Relaxed structures: amorphous Ge17Si15As8Se60

A learned potential made each cell by melting and quenching, and DFT then relaxed it at 0 K.

A cell of the glass, with its volume free (8 As, 17 Ge, 60 Se and 15 Si atoms), relaxed in r2SCAN+rVV10:
100
Lattice="14.5232 0 0 0 14.5232 0 0 0 14.5232" pbc="T T T"
Se 4.329 3.728 0.195
As 10.409 12.25 0.195
Ge 2.981 1.78 0.442
Se 13.51 6.738 0.512
Si 6.822 8.637 0.493
Se 9.761 5.948 0.592
Se 4.786 9.678 0.583
As 8.042 11.717 0.675
Si 4.322 7.459 0.837
Se 0.72 2.016 0.961
Se 10.438 13.948 1.9
Se 13.83 12.051 1.998
Se 4.217 0.42 2.08
Ge 1.993 13.642 2.323
Se 1.519 9.1 2.388
Se 7.84 8.317 2.513
Se 10.961 10.148 2.706
Si 8.688 10.411 2.684
Se 4.27 6.783 3.036
Ge 11.754 12.389 3.095
Ge 0.231 2.46 3.36
Ge 0.245 10.622 3.699
Se 6.548 2.284 3.941
As 2.257 4.01 3.889
Si 3.139 8.571 3.924
Ge 3.328 12.219 4.108
Se 1.223 0.345 4.323
Ge 4.503 1.136 4.388
Se 4.659 10.192 4.387
Se 11.222 6.541 4.804
Se 8.046 11.133 4.771
Se 10.426 2.959 4.864
Se 13.176 9.43 5.033
Se 7.681 5.622 5.161
Se 12.391 13.283 5.234
Se 8.691 14.29 5.32
Se 1 5.462 5.398
Se 4.861 13.551 5.445
Se 1.433 11.553 5.515
As 2.895 2.435 5.679
Si 9.8 4.994 5.72
Ge 6.523 3.668 5.843
Ge 2.167 7.511 5.917
As 9.994 10.138 5.883
Si 9.289 1.71 6.343
Si 10.465 13.385 6.431
Se 4.448 4.056 6.807
Ge 0.103 8.722 6.772
Se 13.932 2.174 6.946
Si 11.063 7.114 7.018
Se 9.193 8.401 7.346
Se 7.738 2.642 7.667
Se 3.727 7.345 7.746
Ge 2.984 11.615 7.844
Se 10.043 11.627 7.761
Se 10.322 5.154 7.946
Se 10.568 0.569 8.058
Se 12.922 7.734 8.18
Se 0.631 10.515 8.498
Se 6.831 13.342 8.54
Si 12.815 1.085 8.599
As 4.886 0.209 8.798
Ge 3.943 9.506 8.808
Si 0.149 3.115 8.91
Se 13.836 13.618 9.015
Se 0.786 5.27 9.125
Se 6.251 9.726 9.475
Se 2.048 2.091 9.675
As 3.496 12.925 9.955
Ge 5.724 11.955 10.122
Se 12.806 2.642 10.219
Se 5.537 1.565 10.742
Si 2.083 4.158 10.667
Ge 0.948 9.717 10.778
Se 11.1 11.838 10.996
Se 3.228 9.349 11.129
Si 13.135 12.861 11.125
Se 4.021 5.174 11.239
Se 9.079 0.335 11.298
Se 14.277 7.818 11.52
Se 0.35 11.685 12.045
Se 8.056 3.996 12.136
Se 11.48 5.501 12.1
Se 6.277 12.412 12.404
Ge 5.413 0.104 12.601
Ge 10.571 13.551 12.589
Se 1.036 3.991 12.695
Se 12.801 14.456 12.714
Ge 8.476 1.833 13.012
Se 3.113 0.092 13.277
Si 3 4.941 13.299
Si 9.918 4.454 13.384
Se 11.459 9.055 13.495
As 13.855 8.768 13.741
Se 8.178 9.818 13.656
Si 11.515 6.839 13.976
Se 2.423 6.945 14.234
Se 10.364 2.409 14.335
Se 6.786 0.951 14.393
Se 6.195 6.533 14.396

A cell of the glass, with its volume free (8 As, 17 Ge, 60 Se and 15 Si atoms), relaxed in r2SCAN+rVV10:
100
Lattice="14.4426 0 0 0 14.4426 0 0 0 14.4426" pbc="T T T"
Se 3.885 10.001 0.026
Si 7.186 0.236 0.114
Se 6.771 2.502 0.182
As 5.886 8.643 0.193
Si 9.071 2.383 0.272
Si 1.312 1.621 1.109
Se 12.278 9.844 1.244
As 4.543 6.848 1.343
Se 0.504 6.809 1.449
Se 0.831 13.843 1.392
Se 13.976 2.994 1.488
Se 10.862 12.963 1.731
Se 7.068 9.6 2.109
Se 6.659 5.831 2.216
Se 10.041 7.126 2.243
Si 14.066 8.78 2.205
Si 3.213 10.023 2.19
Se 1.012 10.587 2.189
Se 7.223 13.794 2.218
Se 9.864 2.172 2.428
Si 9.368 14.405 2.717
Se 2.71 2.289 2.792
Si 7.958 7.703 2.931
Se 4.224 11.937 2.879
Si 11.275 8.907 3.07
Se 3.71 8.055 3.267
Si 0.657 3.061 3.488
Si 10.977 12.288 3.896
Se 13.122 8.193 4.212
Se 9.924 10.259 4.325
Se 0.704 5.089 4.526
Se 13.168 12.252 4.453
Si 6.427 5.604 4.592
Se 9.69 13.87 4.929
Se 11.306 4.584 5.007
Se 13.998 1.865 5.098
Se 7.164 3.516 5.062
Se 7.696 7.402 5.191
Ge 3.994 12.049 5.231
Ge 1.829 9.383 5.423
Se 4.34 5.654 5.466
Si 13.44 4.034 5.639
Se 5.908 13.336 5.7
Se 2.058 13.347 5.909
Se 4.045 10.039 6.41
Se 3.569 2.057 6.52
Ge 5.287 3.735 6.561
As 0.957 11.468 6.847
As 13.01 12.113 6.884
Se 1.41 7.593 7.038
Ge 5.012 0.324 7.33
Si 11.079 4.374 7.278
Se 12.473 9.836 7.429
Se 10.4 2.205 7.609
Se 13.331 4.484 7.849
Se 7.001 1.259 8.126
Se 9.71 5.901 8.16
Ge 0.071 8.976 8.381
As 6.321 4.125 8.753
Ge 5.662 11.601 8.99
Se 5.693 6.46 9.065
As 1.612 10.775 9.14
Se 2.373 4.499 9.249
Se 4.046 13.662 9.204
Se 0.015 14.271 9.645
As 4.238 3.02 9.717
Se 13.603 7.367 9.813
Si 10.394 2.102 9.891
Ge 10.93 6.122 10.335
Se 7.57 12.916 10.262
Se 10.621 14.28 10.256
Ge 6.057 0.515 10.413
Se 10.184 8.443 10.619
Ge 0.178 12.1 10.63
Se 8.488 2.844 10.941
Se 12.303 2.946 10.865
Ge 12.711 0.611 11.035
Se 4.833 10.689 11.175
Se 12.474 11.152 11.179
Ge 5.629 6.218 11.411
Ge 7.849 8.64 11.356
Ge 2.576 5.38 11.453
Ge 13.091 8.878 11.594
Ge 9.238 4.96 11.927
Se 3.609 7.452 11.927
Se 4.569 3.986 11.971
Ge 6.635 11.812 12.184
Se 1.726 12.368 12.451
Se 0.668 4.888 12.71
Se 0.789 9.047 12.737
As 7.483 6.477 12.903
Se 12.135 7.317 13.134
Se 8.264 10.461 13.143
Se 12.955 14.375 13.288
Se 2.023 1.551 13.374
Se 5.532 13.554 13.453
Se 9.279 0.328 13.647
Ge 0.009 7.012 13.612
Si 0.75 14.076 13.573
Se 10.251 4.178 14.046

A cell of the glass, with its volume free (8 As, 17 Ge, 60 Se and 15 Si atoms), relaxed in r2SCAN+rVV10:
100
Lattice="14.2975 0 0 0 14.2975 0 0 0 14.2975" pbc="T T T"
As 4.323 12.733 0.202
Se 10.95 13.062 0.526
Se 7.641 0.317 0.552
Se 2.085 11.746 0.653
Si 3.074 4.459 0.823
Se 7.649 10.947 0.831
Ge 8.867 8.865 0.877
Se 12.266 6.234 0.954
Se 10.382 2.442 1.201
As 8.65 5.433 1.179
Se 7.133 7.33 1.203
Se 3.604 2.418 1.653
Se 6.82 4.04 1.844
Ge 8.172 2.073 2.017
Se 3.494 6.289 2.128
Se 0.202 0.985 2.449
Se 5.267 13.056 2.411
Se 10.524 9.146 2.588
Se 4.232 9.431 2.646
Si 11.228 6.966 2.847
Ge 6.106 10.901 2.763
Ge 2.376 10.973 2.839
As 13.144 11.586 3.288
Ge 1.929 2.296 3.401
Se 9.583 5.55 3.451
Se 0.433 9.804 3.61
Se 0.8 4.35 3.839
As 9.03 12.335 4.03
Ge 0.275 13.477 4.006
Si 2.672 5.642 4.149
Se 7.561 1.865 4.313
Se 12.889 6.953 4.436
Se 2.496 12.803 4.374
As 7.648 10.35 4.579
Se 6.022 7.69 4.892
Se 4.385 4.534 5.097
Si 7.946 14.09 5.2
Se 2.791 1.354 5.44
Se 2.127 7.496 5.377
Ge 12.36 12.109 5.661
Se 5.817 13.57 5.869
Se 13.455 14.195 5.987
Si 4.207 8.155 6.18
Ge 6.154 11.251 6.35
As 9.976 12.031 6.318
Se 7.463 4.898 6.42
Si 11.736 6.703 6.41
Se 3.898 10.406 6.406
Se 10.248 8.448 6.518
Si 3.144 3.32 6.564
Se 11.097 4.524 6.657
Se 9.498 0.019 6.881
As 6.989 7.154 7.076
Se 1.25 4.092 7.571
Se 13.211 10.906 7.614
Si 9.159 4.7 7.909
Se 4.794 7.117 8.113
Se 13.124 7.258 8.134
Si 11.78 9.109 8.12
Se 4.507 3.16 8.414
Se 7.248 10.977 8.443
Se 2.198 12.749 8.494
As 4.275 13.838 8.908
Se 8.806 2.771 9.083
Ge 11.346 12.142 9.326
Se 12.275 1.505 9.362
Si 2.572 3.844 9.437
Se 9.11 6.295 9.551
Se 10.786 9.773 9.987
Ge 5.631 11.917 9.961
Se 2.27 5.954 10.362
Se 0.58 9.728 10.427
Ge 2.22 11.476 10.516
Ge 14.118 0.259 10.559
Se 4.16 10.154 10.601
Ge 9.153 4.284 10.888
Ge 3.601 0.564 11.053
Se 2.019 2.411 11.08
Se 12.901 12.399 11.238
Si 11.607 1.91 11.453
Ge 5.533 3.601 11.461
Se 9.715 0.722 11.901
Se 11.311 4.146 11.864
Se 6.896 12.316 11.895
Se 13.235 7.054 11.966
Se 2.27 13.206 12.22
Se 5.409 1.332 12.358
Si 0.383 8.752 12.48
Si 2.455 5.92 12.633
Se 7.674 4.012 12.661
Se 13.331 1.38 12.893
Se 9.967 8.458 13.101
Se 2.437 8.123 13.293
Ge 5.602 10.674 13.331
Se 4.521 5.193 13.423
Ge 13.11 13.214 13.646
Si 12.118 7.964 13.76
Se 1.106 4.614 13.957
Se 13.467 9.783 14.145
Si 9.812 0.601 14.19

A cell of the glass, with its volume free (8 As, 17 Ge, 60 Se and 15 Si atoms), relaxed in r2SCAN+rVV10:
100
Lattice="14.5074 0 0 0 14.5074 0 0 0 14.5074" pbc="T T T"
Se 9.456 11.636 0.035
Se 5.096 6.891 0.094
Si 3.778 11.337 0.268
Si 5.353 4.643 0.37
Si 0.448 10.351 0.392
Se 1.079 6.198 0.503
Se 2.559 9.405 0.56
Se 5.816 10.417 0.794
Ge 7.299 12.267 0.838
Se 12.752 3.438 0.884
As 11.023 5.074 1.152
Se 3.269 13.098 1.647
Se 12.286 7.062 1.735
Ge 0.896 12.857 1.653
Se 5.308 3.705 2.445
Se 9.503 1.62 2.614
Se 0.002 10.836 2.599
Se 0.03 0.261 2.706
Se 7.786 6.812 3.044
Se 11.233 12.82 3.243
Ge 7.648 12.859 3.163
Ge 10.74 4.727 3.557
Se 3.454 6.956 3.736
Ge 7.06 4.62 3.778
Si 9.493 14.188 3.829
As 5.262 8.58 3.862
Se 5.834 14.141 3.99
Si 13.095 13.78 4.188
Se 7.958 10.828 4.348
As 9.043 3.159 4.409
Ge 9.715 6.688 4.492
Se 4.087 10.635 4.51
Se 12.661 4.618 4.933
Se 11.002 8.655 4.992
Se 12.57 0.954 5.604
Si 6.051 10.732 5.623
Se 14.099 12.263 5.598
Ge 3.844 5.767 5.73
Se 5.993 4.8 5.929
Se 0.414 7.917 6.011
Se 6.326 8.507 6.124
Si 6.65 14.095 6.106
Se 9.014 14.353 6.12
Se 1.989 4.363 6.282
Se 9.09 5.694 6.581
Ge 12.672 7.976 6.624
Ge 11.272 4.718 6.884
Se 5.562 1.379 6.956
As 11.132 11.714 7.102
Si 13.617 13.989 7.059
Se 5.976 12.261 7.313
Ge 8.572 2.624 7.433
Ge 1.487 6.337 7.551
Se 3.646 7.294 7.562
Se 0.981 0.393 7.85
Se 10.989 2.821 8.151
Se 12.345 9.806 8.204
Se 12.276 6.341 8.303
Ge 9.984 8.77 8.521
Se 9.212 11.295 8.537
Se 12.1 13.29 8.628
Ge 2.491 13.157 9.236
Si 5.886 1.476 9.265
As 2.064 9.52 9.356
Se 4.399 10.208 9.586
Se 7.952 2.35 9.711
Se 0.616 6.086 9.776
Se 0.788 11.464 9.944
Se 4.29 2.867 10.009
Ge 0.325 1.64 10.217
Se 5.699 14.026 10.319
Ge 10.101 11.26 10.948
As 2.734 6.334 10.989
Se 10.486 8.513 10.996
Se 6.921 7.004 11.189
Se 2.016 0.095 11.294
Se 7.662 10.722 11.398
Se 9.514 14.224 11.384
Se 13.386 14.474 11.523
As 2.088 8.641 11.698
Ge 4.319 1.081 11.811
Se 11.25 3.062 11.807
Si 8.378 8.644 11.866
As 4.407 9.619 11.911
Si 11.429 0.796 12.177
Se 12.651 6.037 12.565
Se 3.761 11.874 12.586
Se 0.536 3.066 12.749
Ge 1.933 5.065 13.065
Si 12.926 3.841 13.154
Si 7.049 6.552 13.426
Se 13.451 9.229 13.64
Si 9.291 13.733 13.62
Se 7.392 4.339 13.88
Se 0.296 12.391 13.918
Se 3.541 3.535 14.036
Se 8.655 8.023 14.071
Se 7.099 14.262 14.076
Se 11.125 0.315 14.398
Si 13.585 7.069 14.366

A cell of the glass, with its volume free (8 As, 17 Ge, 60 Se and 15 Si atoms), relaxed in r2SCAN+rVV10:
100
Lattice="14.3399 0 0 0 14.3399 0 0 0 14.3399" pbc="T T T"
As 4.363 12.08 0.381
Se 0.174 13.98 0.497
Se 7.504 5.555 0.633
Se 8.671 8.781 0.686
Se 0.239 3.43 0.903
Si 9.967 13.587 1.116
Se 7.711 14.05 1.159
Si 2.423 3.939 1.317
Ge 6.696 11.878 1.254
Se 3.712 2.066 1.565
Si 9.861 2.538 1.71
Se 11.003 4.508 1.729
Se 1.713 8.563 1.847
Se 10.626 11.571 1.924
Si 13.791 8.873 2.068
Se 11.219 0.791 2.228
As 3.147 11.878 2.532
Se 5.33 7.632 2.624
Se 7.944 2.731 2.935
Se 12.481 7.28 3.028
Se 2.109 5.2 3.179
Ge 4.603 10.051 3.457
Se 6.793 10.969 3.477
Ge 2.905 1.082 3.643
As 7.464 7.584 3.633
Se 13.644 10.556 3.598
Se 0.543 0.715 3.831
Se 4.375 13.543 3.775
Ge 4.032 6.245 4.152
Ge 10.516 11.932 4.278
Ge 12.356 8.91 4.758
Se 8.753 13.373 4.94
Se 5.459 4.587 5.067
Se 10.172 9.737 5.184
As 8.496 2.895 5.304
Se 13.978 4.166 5.347
Se 12.344 13.103 5.267
Se 10.844 2.423 5.466
Si 0.798 2.175 5.573
Se 3.063 2.392 5.624
Si 3.651 9.641 5.643
Se 2.778 7.514 5.703
Se 9.006 5.215 5.828
Se 1.822 11.006 5.752
Se 6.837 8.07 5.922
Ge 10.564 0.127 6.05
Si 6.875 5.858 6.356
Se 13.489 7.816 6.54
Se 6.506 14.268 7.339
Si 13.998 3.901 7.614
Se 4.729 10.254 7.556
Se 14.337 1.631 7.661
Si 2.815 11.52 7.75
Se 2.972 13.793 7.759
Se 8.247 11.18 8.02
Si 12.359 8.549 8.37
Se 10.504 14.287 8.403
Se 1.335 5.212 8.483
Se 10.179 7.864 8.513
Se 12.124 10.801 8.458
Se 6.213 5.841 8.581
Ge 8.248 0.605 8.751
Se 8.439 2.975 8.796
Se 12.257 4.568 8.94
Si 10.004 10.097 8.98
Se 4.46 2.499 9.288
Ge 4.952 14.155 9.301
Si 6.415 3.749 9.485
Se 1.52 10.882 9.452
Ge 0.924 13.32 9.792
Si 13.981 5.733 9.919
Se 13.563 7.947 10.229
Ge 7.83 11.802 10.281
Se 7.902 14.116 10.941
Se 5.612 11.261 10.967
Se 3.018 7.56 11.205
Se 9.658 10.576 11.187
Se 2.528 13.964 11.642
Se 6.438 4.088 11.727
Ge 4.498 2.672 11.836
Se 6.861 7.722 11.8
Se 13.659 12.033 11.77
Se -0.001 4.893 12.024
Se 13.275 1.681 12.241
As 2.607 9.724 12.351
Se 10.104 6.102 12.656
Ge 6.237 9.812 12.735
Ge 1.74 6.349 12.81
Ge 1.515 12.302 13.054
Ge 12.874 13.835 13.056
Se 10.551 13.421 13.254
Si 8.228 7.142 13.502
As 0.918 1.695 13.628
Se 9.227 2.486 13.834
Se 3.464 5.051 13.921
Ge 1.092 8.484 13.897
As 8.137 10.812 13.912
Se 13.169 9.147 14.226
As 4.299 9.647 14.209
Si 9.517 4.687 14.329

A cell of the glass, with its volume free (8 As, 17 Ge, 60 Se and 15 Si atoms), relaxed in r2SCAN+rVV10:
100
Lattice="14.1951 0 0 0 14.1951 0 0 0 14.1951" pbc="T T T"
Se 13.717 5.235 0.037
Ge 0.208 7.701 0.144
Ge 11.543 9.874 0.196
Se 0.156 1.111 0.708
Se 12.3 12.077 0.764
Ge 6.206 13.374 0.813
Se 5.867 11.057 0.902
Se 8.584 13.521 0.918
Se 2.753 5.774 1.154
Se 10.011 5.426 1.31
Se 3.684 2.247 1.391
Si 8.597 1.515 1.546
Se 2.876 12.881 1.722
Ge 4.73 6.845 1.926
Si 2.004 0.796 1.972
Se 10.738 1.759 2.319
Se 11.641 8.955 2.372
Ge 5.204 0.748 2.559
Se 6.289 5.105 2.639
Si 10.975 3.988 2.794
Si 12.542 11.032 2.768
As 7.68 8.782 3.049
As 6.686 11.093 3.168
Se 7.199 1.911 3.323
Se 13.16 4.16 3.389
Se 0.469 10.789 3.59
Ge 5.357 8.285 3.809
Se 1.445 0.778 4.179
Se 4.604 10.484 4.272
As 12.69 6.278 4.495
Se 11.579 12.169 4.512
Ge 3.765 1.141 4.639
Se 9.81 4.483 4.735
Ge 5.367 4.842 4.803
Se 0.837 6.699 4.953
Se 3.334 3.556 5.077
Se 8.923 8.933 5.089
Si 13.428 11.21 5.46
Se 4.848 6.995 5.726
As 6.503 13.6 5.786
Ge 8.415 6.679 5.887
Se 9.664 1.081 6.214
Si 11.461 5.149 6.256
Se 6.877 3.979 6.476
Se 12.669 9.309 6.518
Ge 7.384 1.561 6.584
Se 4.278 14.061 6.638
Si 0.441 8.114 6.702
Se 2.258 9.533 6.712
Se 0.201 12.675 6.904
Se 12.494 3.441 7.405
Se 10.251 6.514 7.576
Ge 4.175 3.078 7.723
Se 5.893 10.354 7.718
Se 9.575 11.473 7.811
Ge 7.312 12.247 7.777
Ge 10.598 2.153 8.113
Si 1.343 11.1 8.117
Se 3.525 5.573 8.217
Se 2.057 1.871 8.462
As 1.178 4.947 8.492
Se 0.144 7.091 8.694
Ge 7.239 1.731 9.031
Se 2.98 12.209 9.26
Se 11.649 0.432 9.396
Se 6.821 6.992 9.443
Se 9.024 3.202 9.572
Ge 9.954 13.017 9.572
Si 6.065 9.146 9.672
Se 0.066 10.285 9.849
Se 7.543 13.627 9.902
Si 4.627 6.54 10.07
Se 3.9 8.704 10.246
Se 5.43 2.708 10.254
Se 10.037 8.432 10.305
As 3.251 1.274 10.389
Se 12.104 5.752 10.744
Ge 1.431 11.797 11.044
Se 14.146 2.895 11.08
Se 6.809 10.463 11.387
Se 0.039 13.647 11.539
Ge 9.148 10.112 11.687
Se 10.461 12.111 11.661
Se 4.399 5.216 11.908
As 2.079 2.663 12.19
Se 8.57 5.578 12.209
As 10.628 7.007 12.184
Se 1.7 7.675 12.337
Si 12.893 4.361 12.368
Se 12.893 8.967 12.726
Se 11.25 2.82 12.907
Se 2.64 11.051 12.933
Se 5.148 13.975 12.948
Si 1.388 0.532 13.028
Si 3.438 6.739 13.372
Si 9.548 4.139 13.642
Si 3.089 13.177 13.652
Se 7.791 2.716 13.975
Se 9.209 9.611 13.988
Se 5.321 7.887 14.081
